Relaxed structures from a DFT study of these cases:
- a layer of atomic H on the Al-terminated Al3Ta(110) surface; 10.0 H atoms/nm²
- subsurface interstitial H under the Al-terminated Al3Ta(110) surface
- inward diffusion of H at the Al-terminated Al3Ta(110) surface
- outward diffusion of H at the Al-terminated Al3Ta(110) surface
- the transition state for diffusion of H into the Al-terminated Al3Ta(110) surface

They can include metastable forms, forms that only their symmetry keeps from distorting, and reference structures, such as a clean host or a free molecule. Many lattices were held, and may come from another functional. Learned potentials proposed many of the starting structures, and made any amorphous part.

A slab (42 Al, 7 H and 12 Ta atoms), relaxed in rev-vdW-DF2 with the first 18 atoms held:
61
Lattice="8.5481 0 0 -4.2741 8.1571 0 0 0 24.4" pbc="T T F"
Al 2.137 1.359 5.5
Al 6.411 1.359 5.5
Al -2.137 4.079 5.5
Al 2.137 4.079 5.5
Al -2.137 6.798 5.5
Al 2.137 6.798 5.5
Ta 0 0 6.859
Al 4.274 0 6.859
Al 0 2.719 6.859
Ta 4.274 2.719 6.859
Ta 0 5.438 6.859
Al 4.274 5.438 6.859
Al 2.137 1.359 8.219
Al 6.411 1.359 8.219
Al -2.137 4.079 8.219
Al 2.137 4.079 8.219
Al -2.137 6.798 8.219
Al 2.137 6.798 8.219
Al 0 0 9.59
Ta 4.274 0.001 9.603
Ta 0 2.719 9.601
Al 4.274 2.719 9.591
Al 0.003 5.438 9.576
Ta 4.273 5.438 9.601
Al 2.139 4.076 10.949
Al 6.408 4.078 10.947
Al -2.14 6.798 10.947
Al 2.139 6.8 10.949
Al 2.14 1.355 10.956
Al 6.414 1.364 10.954
Al 4.295 0.002 12.299
Ta 8.542 0.001 12.323
Al 0.019 2.718 12.297
Ta 4.268 2.719 12.329
Ta -0.007 5.438 12.277
Al 4.245 5.438 12.3
Al 6.425 1.342 13.688
Al 2.151 1.377 13.691
Al 2.131 4.087 13.693
Al 6.406 4.076 13.653
Al -2.142 6.8 13.652
Al 2.133 6.79 13.695
Ta 0.009 2.739 15.01
Al -0.053 5.437 15.029
Ta 4.26 5.439 15.011
Ta 0.014 8.134 15.013
Al 0.048 0.021 15.183
Al 4.314 2.7 15.2
Al 2.224 1.305 16.395
Al 6.495 1.393 16.387
Al 2.12 4.045 16.388
Al -2.138 4.098 16.364
Al -2.138 6.765 16.362
Al 2.147 6.802 16.391
H 0.509 7.831 16.75
H 0.481 3.048 16.753
H 3.97 5.513 16.816
H 1.626 5.424 17.432
H 6.886 0.038 17.497
H 2.587 2.653 17.511
H -1.729 5.429 17.52

A slab (42 Al, 7 H and 12 Ta atoms), relaxed in rev-vdW-DF2 with the first 18 atoms held:
61
Lattice="8.5481 0 0 -4.2741 8.1571 0 0 0 24.4" pbc="T T F"
Al 2.137 1.359 5.5
Al 6.411 1.359 5.5
Al -2.137 4.079 5.5
Al 2.137 4.079 5.5
Al -2.137 6.798 5.5
Al 2.137 6.798 5.5
Ta 0 0 6.859
Al 4.274 0 6.859
Al 0 2.719 6.859
Ta 4.274 2.719 6.859
Ta 0 5.438 6.859
Al 4.274 5.438 6.859
Al 2.137 1.359 8.219
Al 6.411 1.359 8.219
Al -2.137 4.079 8.219
Al 2.137 4.079 8.219
Al -2.137 6.798 8.219
Al 2.137 6.798 8.219
Al 8.542 0.001 9.59
Ta -0.001 2.719 9.61
Al 4.28 2.718 9.585
Al -0.001 5.438 9.588
Ta 4.274 5.438 9.594
Ta 0 8.156 9.607
Al 2.136 1.359 10.947
Al 2.137 4.074 10.943
Al 6.407 4.081 10.949
Al -2.136 6.804 10.945
Al 2.143 6.792 10.947
Al 6.411 1.359 10.96
Al 4.307 0 12.305
Al -0.034 2.718 12.313
Ta 4.271 2.718 12.307
Ta -0.003 5.438 12.322
Al 4.287 5.438 12.277
Ta -4.271 8.155 12.324
Al 2.137 1.36 13.652
Al 6.413 1.359 13.727
Al 2.127 4.109 13.652
Al 6.4 4.063 13.697
Al -2.127 6.771 13.662
Al 2.143 6.814 13.679
Ta 4.294 0.013 15.039
Ta 4.273 5.435 14.977
Ta -0.014 2.721 15.051
Al 4.181 2.725 15.102
Al 0.002 5.445 15.126
Al -4.192 8.148 15.156
Al 2.134 1.383 16.34
Al 6.396 1.378 16.422
Al 2.123 4.081 16.362
Al 6.287 4.173 16.4
Al 2.228 6.755 16.394
Al -2.083 6.852 16.37
H 4.845 0.277 16.774
H -0.647 2.539 16.767
H 4.479 5.21 16.781
H 6.971 0.007 17.444
H 5.792 2.775 17.418
H 1.78 5.435 17.533
H -1.764 5.508 17.518

A slab (42 Al, 7 H and 12 Ta atoms), relaxed in rev-vdW-DF2 with the first 18 atoms held:
61
Lattice="8.5481 0 0 -4.2741 8.1571 0 0 0 24.4" pbc="T T F"
Al 2.137 1.359 5.5
Al 6.411 1.359 5.5
Al -2.137 4.079 5.5
Al 2.137 4.079 5.5
Al -2.137 6.798 5.5
Al 2.137 6.798 5.5
Ta 0 0 6.859
Al 4.274 0 6.859
Al 0 2.719 6.859
Ta 4.274 2.719 6.859
Ta 0 5.438 6.859
Al 4.274 5.438 6.859
Al 2.137 1.359 8.219
Al 6.411 1.359 8.219
Al -2.137 4.079 8.219
Al 2.137 4.079 8.219
Al -2.137 6.798 8.219
Al 2.137 6.798 8.219
Al 0 0 9.58
Ta 4.274 -0.001 9.601
Ta 0.001 2.721 9.604
Al 4.274 2.721 9.578
Al 0.001 5.438 9.603
Ta 4.273 5.439 9.599
Al 2.137 1.358 10.946
Al 6.412 1.362 10.944
Al -2.134 4.081 10.954
Al 2.134 4.084 10.957
Al -2.134 6.795 10.952
Al 2.133 6.797 10.953
Ta -0.001 0.002 12.284
Al 0.019 2.724 12.306
Ta 4.273 2.719 12.28
Al 4.265 5.442 12.304
Al -0.001 8.153 12.298
Ta 0.006 5.438 12.38
Al 2.125 1.359 13.675
Al 6.413 1.361 13.657
Al 2.148 4.071 13.696
Al 6.41 4.076 13.675
Al -2.144 6.805 13.668
Al 2.144 6.808 13.676
Ta 4.265 0.027 15.007
Ta -0.001 2.692 15.008
Al 4.293 2.716 15.025
Ta 4.287 5.421 15.038
Al 4.255 8.132 15.064
Al 0.003 5.441 15.408
Al 2.12 1.408 16.372
Al 6.407 1.381 16.372
Al 2.2 4.143 16.368
Al 6.391 4.075 16.361
Al -2.165 6.851 16.35
Al 2.114 6.861 16.364
H 4.255 0.285 16.813
H 0.314 2.33 16.785
H 4.02 4.92 16.797
H 1.713 0.044 17.489
H 2.62 2.818 17.45
H 5.946 2.763 17.495
H 2.54 8.155 17.511

A slab (42 Al, 7 H and 12 Ta atoms), relaxed in rev-vdW-DF2 with the first 18 atoms held:
61
Lattice="8.5481 0 0 -4.2741 8.1571 0 0 0 24.4" pbc="T T F"
Al 2.137 1.359 5.5
Al 6.411 1.359 5.5
Al -2.137 4.079 5.5
Al 2.137 4.079 5.5
Al -2.137 6.798 5.5
Al 2.137 6.798 5.5
Ta 0 0 6.859
Al 4.274 0 6.859
Al 0 2.719 6.859
Ta 4.274 2.719 6.859
Ta 0 5.438 6.859
Al 4.274 5.438 6.859
Al 2.137 1.359 8.219
Al 6.411 1.359 8.219
Al -2.137 4.079 8.219
Al 2.137 4.079 8.219
Al -2.137 6.798 8.219
Al 2.137 6.798 8.219
Al 8.544 0 9.582
Ta -0.001 2.72 9.606
Al 4.279 2.72 9.586
Al 0.002 5.436 9.595
Ta 4.273 5.438 9.597
Ta 0 8.156 9.605
Al 2.136 1.361 10.934
Al -2.134 6.8 10.945
Al 2.14 6.79 10.942
Al 6.409 1.359 10.953
Al -2.139 4.08 10.954
Al 2.136 4.077 10.963
Al -0.04 2.72 12.308
Ta 4.27 2.719 12.305
Ta -0.001 5.436 12.342
Al 4.297 5.435 12.286
Al 0.019 8.156 12.301
Ta 4.269 8.154 12.298
Al 2.127 1.351 13.609
Al 2.151 6.824 13.647
Al 6.403 1.372 13.712
Al 2.133 4.095 13.693
Al 6.404 4.068 13.714
Al -2.124 6.767 13.665
Ta 4.276 0.021 15.025
Ta -0.003 2.7 15.035
Ta 4.275 5.444 14.994
Al 4.151 2.739 15.118
Al -4.224 8.14 15.106
Al 0.088 5.437 15.228
Al 2.097 1.355 16.261
Al -2.079 6.827 16.347
Al 2.246 6.8 16.323
Al 6.417 1.381 16.402
Al 6.332 4.144 16.401
Al 2.134 4.074 16.546
H 4.851 0.28 16.743
H -0.556 2.504 16.777
H 4.677 5.23 16.765
H 5.835 2.763 17.419
H 2.655 8.15 17.448
H -1.706 5.495 17.495
H 2.211 4.073 18.163

A slab (42 Al, 7 H and 12 Ta atoms), relaxed in rev-vdW-DF2 with the first 18 atoms held:
61
Lattice="8.5481 0 0 -4.2741 8.1571 0 0 0 24.4" pbc="T T F"
Al 2.137 1.359 5.5
Al 6.411 1.359 5.5
Al -2.137 4.079 5.5
Al 2.137 4.079 5.5
Al -2.137 6.798 5.5
Al 2.137 6.798 5.5
Ta 0 0 6.859
Al 4.274 0 6.859
Al 0 2.719 6.859
Ta 4.274 2.719 6.859
Ta 0 5.438 6.859
Al 4.274 5.438 6.859
Al 2.137 1.359 8.219
Al 6.411 1.359 8.219
Al -2.137 4.079 8.219
Al 2.137 4.079 8.219
Al -2.137 6.798 8.219
Al 2.137 6.798 8.219
Al -0.001 0 9.588
Ta 4.274 0 9.593
Ta -0.001 2.719 9.609
Al 4.279 2.72 9.585
Al -0.006 5.437 9.589
Ta 4.274 5.439 9.606
Al 2.137 1.363 10.944
Al 6.407 1.357 10.949
Al 2.137 4.079 10.948
Al -2.132 6.802 10.948
Al 2.138 6.791 10.944
Al -2.137 4.079 10.96
Al 4.286 0 12.277
Ta 8.546 0 12.321
Al -0.031 2.72 12.312
Ta 4.271 2.719 12.309
Ta 0.003 5.44 12.322
Al 4.305 5.438 12.305
Al 2.128 1.329 13.654
Al 6.4 1.374 13.695
Al -2.136 4.078 13.727
Al 2.137 4.078 13.652
Al -2.13 6.781 13.682
Al 2.147 6.823 13.66
Ta 4.274 0.001 14.977
Ta 4.295 5.426 15.039
Ta -0.015 2.717 15.051
Al 4.185 2.711 15.109
Al 4.274 8.15 15.126
Al 0.081 5.445 15.15
Al 2.137 4.06 16.341
Al 6.291 1.271 16.398
Al 2.117 1.355 16.362
Al 6.403 4.061 16.421
Al 2.183 6.75 16.368
Al -2.045 6.838 16.397
H 4.455 0.199 16.786
H -0.635 2.917 16.77
H 4.868 5.191 16.767
H 5.805 2.666 17.425
H -1.571 5.432 17.447
H 1.779 0.001 17.535
H 2.512 8.094 17.518

A slab (42 Al, 7 H and 12 Ta atoms), relaxed in rev-vdW-DF2 with the first 18 atoms held:
61
Lattice="8.5481 0 0 -4.2741 8.1571 0 0 0 24.4" pbc="T T F"
Al 2.137 1.359 5.5
Al 6.411 1.359 5.5
Al -2.137 4.079 5.5
Al 2.137 4.079 5.5
Al -2.137 6.798 5.5
Al 2.137 6.798 5.5
Ta 0 0 6.859
Al 4.274 0 6.859
Al 0 2.719 6.859
Ta 4.274 2.719 6.859
Ta 0 5.438 6.859
Al 4.274 5.438 6.859
Al 2.137 1.359 8.219
Al 6.411 1.359 8.219
Al -2.137 4.079 8.219
Al 2.137 4.079 8.219
Al -2.137 6.798 8.219
Al 2.137 6.798 8.219
Al 0.002 0.001 9.589
Ta 0.001 2.72 9.61
Al 4.286 2.718 9.584
Al -0.019 5.438 9.595
Ta 4.27 5.438 9.591
Ta 0.001 8.156 9.6
Al 2.149 1.349 10.944
Al 2.127 4.071 10.935
Al 2.129 6.801 10.934
Al 6.423 1.368 10.953
Al 6.401 4.09 10.973
Al -2.142 6.797 10.966
Ta 0.006 0.002 12.321
Al 4.342 0.009 12.291
Al 0.012 2.707 12.304
Ta 4.277 2.719 12.303
Ta -0.004 5.437 12.336
Al 4.163 5.442 12.253
Al 6.429 1.326 13.713
Al 2.149 1.384 13.655
Al 6.474 3.945 13.702
Al 2.128 4.097 13.673
H 5.526 5.429 13.706
Al 2.151 6.821 13.697
Al -2.047 6.897 13.671
Ta 4.314 0.031 15.012
Ta -0.003 2.708 15.045
Ta 4.302 5.42 14.996
Al 4.185 2.725 15.103
Al 0.028 5.459 15.197
Al -4.212 8.129 15.187
Al 6.385 1.334 16.413
Al 2.132 1.369 16.351
Al 2.108 4.083 16.378
Al 6.368 4.15 16.425
Al 2.212 6.74 16.42
Al -2.046 6.872 16.416
H 4.785 0.314 16.765
H -0.656 2.58 16.758
H 4.733 5.113 16.75
H 5.81 2.757 17.404
H 2.627 8.122 17.502
H -1.714 5.521 17.551

A slab (42 Al, 7 H and 12 Ta atoms), relaxed in rev-vdW-DF2 with the first 18 atoms held:
61
Lattice="8.5481 0 0 -4.2741 8.1571 0 0 0 24.4" pbc="T T F"
Al 2.137 1.359 5.5
Al 6.411 1.359 5.5
Al -2.137 4.079 5.5
Al 2.137 4.079 5.5
Al -2.137 6.798 5.5
Al 2.137 6.798 5.5
Ta 0 0 6.859
Al 4.274 0 6.859
Al 0 2.719 6.859
Ta 4.274 2.719 6.859
Ta 0 5.438 6.859
Al 4.274 5.438 6.859
Al 2.137 1.359 8.219
Al 6.411 1.359 8.219
Al -2.137 4.079 8.219
Al 2.137 4.079 8.219
Al -2.137 6.798 8.219
Al 2.137 6.798 8.219
Ta 4.275 0.001 9.597
Al 8.538 0 9.597
Ta 0 2.719 9.604
Al 4.283 2.719 9.579
Al -0.003 5.438 9.584
Ta 4.274 5.441 9.61
Al 2.134 1.356 10.942
Al 2.139 4.082 10.942
Al 6.415 1.357 10.952
Al -2.137 4.082 10.953
Al -2.137 6.799 10.953
Al 2.143 6.792 10.953
Al -0.003 2.739 12.291
Ta 4.262 2.717 12.289
Ta 0.001 5.443 12.309
Al 4.297 5.439 12.313
Al 0.002 8.145 12.271
Ta -0.005 0.008 12.378
Al 2.164 1.311 13.66
Al 6.294 1.382 13.671
Al -2.124 4.053 13.707
Al 2.141 4.064 13.654
Al -2.125 6.751 13.7
Al 2.156 6.798 13.691
H -0.453 0.876 14.08
Ta -0.027 2.615 15.034
Ta 4.314 5.367 15.031
Ta 0.03 8.12 14.972
Al 4.178 2.674 15.079
Al 0.079 5.401 15.123
Al -4.142 8.022 15.55
Al 6.328 1.2 16.4
Al 2.195 1.314 16.374
Al 2.12 3.987 16.354
Al 6.36 4.023 16.413
Al 2.194 6.634 16.42
Al -1.944 6.776 16.42
H 4.7 0.283 16.734
H -0.609 3.044 16.73
H 4.767 4.987 16.777
H 5.837 2.582 17.419
H -1.628 5.388 17.503
H 2.475 7.926 17.585

A slab (42 Al, 7 H and 12 Ta atoms), relaxed in rev-vdW-DF2 with the first 18 atoms held:
61
Lattice="8.5481 0 0 -4.2741 8.1571 0 0 0 24.4" pbc="T T F"
Al 2.137 1.359 5.5
Al 6.411 1.359 5.5
Al -2.137 4.079 5.5
Al 2.137 4.079 5.5
Al -2.137 6.798 5.5
Al 2.137 6.798 5.5
Ta 0 0 6.859
Al 4.274 0 6.859
Al 0 2.719 6.859
Ta 4.274 2.719 6.859
Ta 0 5.438 6.859
Al 4.274 5.438 6.859
Al 2.137 1.359 8.219
Al 6.411 1.359 8.219
Al -2.137 4.079 8.219
Al 2.137 4.079 8.219
Al -2.137 6.798 8.219
Al 2.137 6.798 8.219
Al 0 0.001 9.588
Ta 0.001 2.72 9.614
Al 4.275 2.718 9.585
Al -0.004 5.438 9.594
Ta 4.273 5.439 9.595
Ta -0.002 8.155 9.601
Al 6.411 1.358 10.941
Al -2.137 4.08 10.937
Al 2.135 4.078 10.949
Al 2.134 6.793 10.948
Al 2.135 1.36 10.951
Al -2.138 6.801 10.954
Ta 8.544 0.003 12.322
Al -0.024 2.722 12.321
Ta 4.279 2.718 12.308
Ta -0.008 5.436 12.341
Al 4.269 5.445 12.278
Al 0.001 8.151 12.293
Al 6.374 4.131 13.638
Al 6.395 1.314 13.657
Al 2.135 1.353 13.669
Al 2.126 4.099 13.668
Al -2.12 6.794 13.697
Al 2.146 6.808 13.677
Ta 4.321 0.035 15.013
Ta 4.293 5.431 14.987
Ta -0.046 2.719 15.057
Al 4.145 2.735 15.111
H 6.683 2.758 15.068
Al 0.018 5.465 15.247
Al -4.215 8.132 15.166
Al 2.129 1.397 16.383
Al 2.123 4.084 16.378
Al 2.229 6.75 16.378
Al -2.046 6.93 16.427
Al 6.34 1.311 16.472
Al 6.302 4.245 16.451
H 4.714 0.296 16.79
H -0.586 2.289 16.772
H 4.67 5.187 16.768
H 5.859 2.808 17.428
H 2.591 8.097 17.537
H -1.79 5.638 17.606

A slab (42 Al, 7 H and 12 Ta atoms), relaxed in rev-vdW-DF2 with the first 18 atoms held:
61
Lattice="8.5481 0 0 -4.2741 8.1571 0 0 0 24.4" pbc="T T F"
Al 2.137 1.359 5.5
Al 6.411 1.359 5.5
Al -2.137 4.079 5.5
Al 2.137 4.079 5.5
Al -2.137 6.798 5.5
Al 2.137 6.798 5.5
Ta 0 0 6.859
Al 4.274 0 6.859
Al 0 2.719 6.859
Ta 4.274 2.719 6.859
Ta 0 5.438 6.859
Al 4.274 5.438 6.859
Al 2.137 1.359 8.219
Al 6.411 1.359 8.219
Al -2.137 4.079 8.219
Al 2.137 4.079 8.219
Al -2.137 6.798 8.219
Al 2.137 6.798 8.219
Ta 4.276 0.004 9.608
Ta -0.006 2.719 9.618
Al 4.268 2.719 9.57
Al 0 5.441 9.586
Ta 4.276 5.435 9.608
Al -4.274 8.155 9.586
Al 2.135 1.359 10.942
Al 2.135 4.079 10.942
Al 2.139 6.788 10.95
Al 6.421 1.347 10.952
Al -2.128 4.091 10.952
Al -2.135 6.808 10.95
Ta 8.545 0.001 12.33
Al -0.028 2.719 12.316
Ta 4.27 2.719 12.307
Ta -0.004 5.437 12.331
Al 4.289 5.444 12.296
Al 0.015 8.151 12.297
H 3.039 2.72 13.604
Al 2.062 1.223 13.679
Al 6.415 1.375 13.716
Al 6.413 4.064 13.716
Al 2.061 4.217 13.68
Al -2.12 6.728 13.692
Al 2.153 6.868 13.69
Ta 4.3 0.019 15.011
Ta -0.012 2.72 15.05
Ta 4.298 5.422 15.01
Al 4.27 2.72 15.172
Al 0.028 5.47 15.218
Al -4.245 8.127 15.213
Al 2.141 1.378 16.338
Al 2.141 4.064 16.338
Al 6.386 1.311 16.433
Al -2.164 4.135 16.432
Al 2.216 6.734 16.405
Al -2.058 6.868 16.408
H 4.777 0.303 16.76
H -0.675 2.699 16.76
H 4.775 5.134 16.759
H 5.814 2.725 17.43
H -1.693 5.514 17.542
H 2.587 8.092 17.539

A slab (42 Al, 7 H and 12 Ta atoms), relaxed in rev-vdW-DF2 with the first 18 atoms held:
61
Lattice="8.5481 0 0 -4.2741 8.1571 0 0 0 24.4" pbc="T T F"
Al 2.137 1.359 5.5
Al 6.411 1.359 5.5
Al -2.137 4.079 5.5
Al 2.137 4.079 5.5
Al -2.137 6.798 5.5
Al 2.137 6.798 5.5
Ta 0 0 6.859
Al 4.274 0 6.859
Al 0 2.719 6.859
Ta 4.274 2.719 6.859
Ta 0 5.438 6.859
Al 4.274 5.438 6.859
Al 2.137 1.359 8.219
Al 6.411 1.359 8.219
Al -2.137 4.079 8.219
Al 2.137 4.079 8.219
Al -2.137 6.798 8.219
Al 2.137 6.798 8.219
Al 0.03 0.024 9.56
Ta 0.002 2.718 9.617
Al 4.285 2.718 9.583
Al -0.029 5.424 9.581
Ta 4.275 5.448 9.64
Ta -0.009 8.155 9.603
Al 1.987 6.789 10.933
Al 6.415 1.337 10.957
Al 2.14 1.352 10.952
Al -2.112 4.05 10.957
Al 2.138 4.067 10.956
Al -2.092 6.799 10.955
H 3.754 6.536 11.208
Al -0.017 2.69 12.319
Ta 4.281 2.689 12.304
Ta 0.007 5.415 12.345
Al 0.004 8.145 12.311
Ta 4.279 8.106 12.317
Al 4.494 5.34 12.381
Al 2.139 1.325 13.662
Al 6.419 1.336 13.717
Al 2.151 4.083 13.653
Al -2.097 6.751 13.72
Al 2.154 6.798 13.686
Al -2.107 4.022 13.753
Ta 4.306 0.003 15.016
Ta 4.297 5.403 15.025
Ta -0.001 2.698 15.053
Al 4.193 2.703 15.108
Al 0.054 5.441 15.222
Al -4.215 8.112 15.194
Al 2.134 4.056 16.345
Al 6.372 1.311 16.423
Al 2.134 1.35 16.351
Al 6.368 4.119 16.437
Al 2.233 6.731 16.394
Al -2.04 6.856 16.427
H 4.775 0.29 16.765
H -0.684 2.577 16.753
H 4.786 5.112 16.769
H 5.809 2.726 17.427
H -1.68 5.5 17.543
H 2.613 8.105 17.511

A slab (42 Al, 7 H and 12 Ta atoms), relaxed in rev-vdW-DF2 with the first 18 atoms held:
61
Lattice="8.5481 0 0 -4.2741 8.1571 0 0 0 24.4" pbc="T T F"
Al 2.137 1.359 5.5
Al 6.411 1.359 5.5
Al -2.137 4.079 5.5
Al 2.137 4.079 5.5
Al -2.137 6.798 5.5
Al 2.137 6.798 5.5
Ta 0 0 6.859
Al 4.274 0 6.859
Al 0 2.719 6.859
Ta 4.274 2.719 6.859
Ta 0 5.438 6.859
Al 4.274 5.438 6.859
Al 2.137 1.359 8.219
Al 6.411 1.359 8.219
Al -2.137 4.079 8.219
Al 2.137 4.079 8.219
Al -2.137 6.798 8.219
Al 2.137 6.798 8.219
Al 0.108 0.066 9.522
Ta -0.005 2.723 9.624
Al 4.281 2.717 9.584
Al -0.036 5.424 9.585
Ta 4.268 5.455 9.624
Ta -0.004 8.15 9.608
H 3.766 7.002 10.761
Al 6.397 1.338 10.958
Al 2.139 1.355 10.958
Al 2.129 4.067 10.957
Al 6.405 4.059 10.964
Al -2.104 6.784 10.969
Al 1.978 6.756 10.973
Al -0.044 2.695 12.324
Ta 4.26 2.693 12.308
Ta -0.025 5.413 12.35
Al 4.339 5.383 12.338
Al -0.015 8.144 12.316
Ta 4.262 8.121 12.311
Al 2.121 1.324 13.665
Al 6.395 1.344 13.721
Al 6.395 4.037 13.732
Al 2.121 4.074 13.661
Al -2.134 6.749 13.715
Al 2.137 6.8 13.688
Ta 4.286 -0.001 15.019
Ta 4.271 5.4 15.02
Ta -0.027 2.699 15.056
Al 4.175 2.7 15.106
Al 0.027 5.439 15.223
Al -4.235 8.111 15.194
Al 2.114 1.349 16.35
Al 2.113 4.054 16.341
Al 6.351 1.315 16.428
Al 6.343 4.122 16.429
Al 2.211 6.735 16.392
Al -2.062 6.856 16.426
H 4.754 0.292 16.767
H -0.701 2.549 16.756
H 4.75 5.103 16.765
H 5.789 2.731 17.429
H -1.719 5.507 17.548
H 2.59 8.105 17.514

A slab (42 Al, 7 H and 12 Ta atoms), relaxed in rev-vdW-DF2 with the first 18 atoms held:
61
Lattice="8.5481 0 0 -4.2741 8.1571 0 0 0 24.4" pbc="T T F"
Al 2.137 1.359 5.5
Al 6.411 1.359 5.5
Al -2.137 4.079 5.5
Al 2.137 4.079 5.5
Al -2.137 6.798 5.5
Al 2.137 6.798 5.5
Ta 0 0 6.859
Al 4.274 0 6.859
Al 0 2.719 6.859
Ta 4.274 2.719 6.859
Ta 0 5.438 6.859
Al 4.274 5.438 6.859
Al 2.137 1.359 8.219
Al 6.411 1.359 8.219
Al -2.137 4.079 8.219
Al 2.137 4.079 8.219
Al -2.137 6.798 8.219
Al 2.137 6.798 8.219
Al 8.546 0.001 9.588
Ta -0.001 2.719 9.61
Al 4.278 2.718 9.579
Al 0.001 5.436 9.593
Ta 4.274 5.438 9.595
Ta 0 8.155 9.602
Al 2.135 1.361 10.95
Al -2.135 4.081 10.95
Al -2.133 6.802 10.943
Al 2.14 6.793 10.949
Al 6.412 1.358 10.953
Al 2.133 4.077 10.954
Al 4.293 0.001 12.295
Al -0.029 2.716 12.32
Ta 4.268 2.722 12.283
Ta -0.001 5.435 12.341
Al 4.287 5.441 12.275
Ta 4.273 8.155 12.317
Al 2.13 1.356 13.669
Al 6.412 1.374 13.707
Al 2.142 4.097 13.679
Al 6.393 4.074 13.691
Al -2.135 6.786 13.662
Al 2.158 6.829 13.679
Ta 4.302 0.022 15.009
Al 4.194 2.722 15.035
Ta 4.278 5.443 14.969
Ta -0.036 2.741 15.056
Al -0.026 5.501 15.131
Al -4.208 8.148 15.169
H 0.485 4.095 16.284
Al 2.176 1.405 16.384
Al 6.372 1.356 16.409
Al 6.262 4.163 16.384
Al 2.21 6.749 16.391
Al -2.073 6.881 16.379
Al 2.34 4.059 16.52
H 4.759 0.419 16.747
H 4.633 5.146 16.744
H -0.601 2.319 16.758
H 5.799 2.774 17.413
H -1.741 5.497 17.494
H 2.612 8.121 17.476

A slab (42 Al, 7 H and 12 Ta atoms), relaxed in rev-vdW-DF2 with the first 18 atoms held:
61
Lattice="8.5481 0 0 -4.2741 8.1571 0 0 0 24.4" pbc="T T F"
Al 2.137 1.359 5.5
Al 6.411 1.359 5.5
Al -2.137 4.079 5.5
Al 2.137 4.079 5.5
Al -2.137 6.798 5.5
Al 2.137 6.798 5.5
Ta 0 0 6.859
Al 4.274 0 6.859
Al 0 2.719 6.859
Ta 4.274 2.719 6.859
Ta 0 5.438 6.859
Al 4.274 5.438 6.859
Al 2.137 1.359 8.219
Al 6.411 1.359 8.219
Al -2.137 4.079 8.219
Al 2.137 4.079 8.219
Al -2.137 6.798 8.219
Al 2.137 6.798 8.219
Al 8.54 -0.001 9.591
Ta -0.002 2.721 9.611
Al 4.28 2.718 9.585
Al -0.003 5.439 9.592
Ta 4.273 5.436 9.604
Ta 0.003 8.156 9.6
Al 2.137 1.354 10.927
Al -2.132 6.809 10.938
Al 6.412 1.356 10.951
Al 2.129 4.072 10.951
Al 6.404 4.087 10.958
Al 2.142 6.788 10.951
Ta 0.009 0.001 12.335
Al -0.063 2.729 12.306
Ta 4.263 2.706 12.313
Ta -0.004 5.448 12.338
Al 4.267 5.427 12.292
Al 0.042 8.154 12.282
Al 2.102 1.418 13.597
Al -2.155 6.694 13.631
Al 6.412 1.361 13.707
Al 6.406 4.039 13.72
Al 2.132 4.113 13.672
Al 2.163 6.823 13.694
H 2.495 0.009 14.79
Ta 4.301 0.003 14.999
Ta -0.01 2.706 15.043
Ta 4.321 5.412 15.01
Al 4.182 2.709 15.117
Al 0.051 5.449 15.197
Al -4.255 8.127 15.212
Al 6.398 1.298 16.421
Al 2.102 1.381 16.426
Al 2.14 4.07 16.364
Al 6.386 4.088 16.422
Al 2.244 6.713 16.433
Al -2.056 6.811 16.46
H 4.815 0.28 16.73
H -0.636 2.818 16.767
H 4.775 5.103 16.762
H 5.819 2.671 17.422
H -1.669 5.433 17.559
H 2.581 8.069 17.553

A slab (42 Al, 7 H and 12 Ta atoms), relaxed in rev-vdW-DF2 with the first 18 atoms held:
61
Lattice="8.5481 0 0 -4.2741 8.1571 0 0 0 24.4" pbc="T T F"
Al 2.137 1.359 5.5
Al 6.411 1.359 5.5
Al -2.137 4.079 5.5
Al 2.137 4.079 5.5
Al -2.137 6.798 5.5
Al 2.137 6.798 5.5
Ta 0 0 6.859
Al 4.274 0 6.859
Al 0 2.719 6.859
Ta 4.274 2.719 6.859
Ta 0 5.438 6.859
Al 4.274 5.438 6.859
Al 2.137 1.359 8.219
Al 6.411 1.359 8.219
Al -2.137 4.079 8.219
Al 2.137 4.079 8.219
Al -2.137 6.798 8.219
Al 2.137 6.798 8.219
Al 8.544 0 9.593
Ta 0.001 2.718 9.613
Al 4.275 2.719 9.584
Al 0 5.436 9.589
Ta 4.272 5.44 9.602
Ta -0.001 8.156 9.595
Al 2.135 1.36 10.949
Al 6.411 1.358 10.937
Al -2.137 4.079 10.941
Al -2.14 6.802 10.948
Al 2.135 4.078 10.952
Al 2.136 6.794 10.955
Ta 8.54 0.002 12.34
Al -0.026 2.716 12.32
Ta 4.279 2.72 12.307
Ta -0.005 5.435 12.322
Al 4.275 5.445 12.293
Al -0.005 8.15 12.277
Al 6.374 1.307 13.637
Al 2.126 1.339 13.668
Al -2.155 4.122 13.654
Al 2.135 4.085 13.669
Al -2.127 6.786 13.678
Al 2.154 6.801 13.696
Ta 4.294 0.006 14.986
Ta 4.319 5.404 15.013
Ta -0.048 2.72 15.056
Al 4.146 2.703 15.111
H 6.681 2.675 15.082
Al 0.057 5.462 15.165
Al -4.257 8.131 15.245
Al 2.12 1.357 16.377
Al 2.129 4.041 16.384
Al 2.224 6.668 16.425
Al -2.046 6.849 16.379
Al 6.303 1.196 16.452
Al 6.343 4.129 16.467
H 4.672 0.239 16.767
H -0.577 3.142 16.777
H 4.716 5.146 16.788
H 5.861 2.632 17.427
H -1.683 5.502 17.534
H 2.49 7.961 17.604
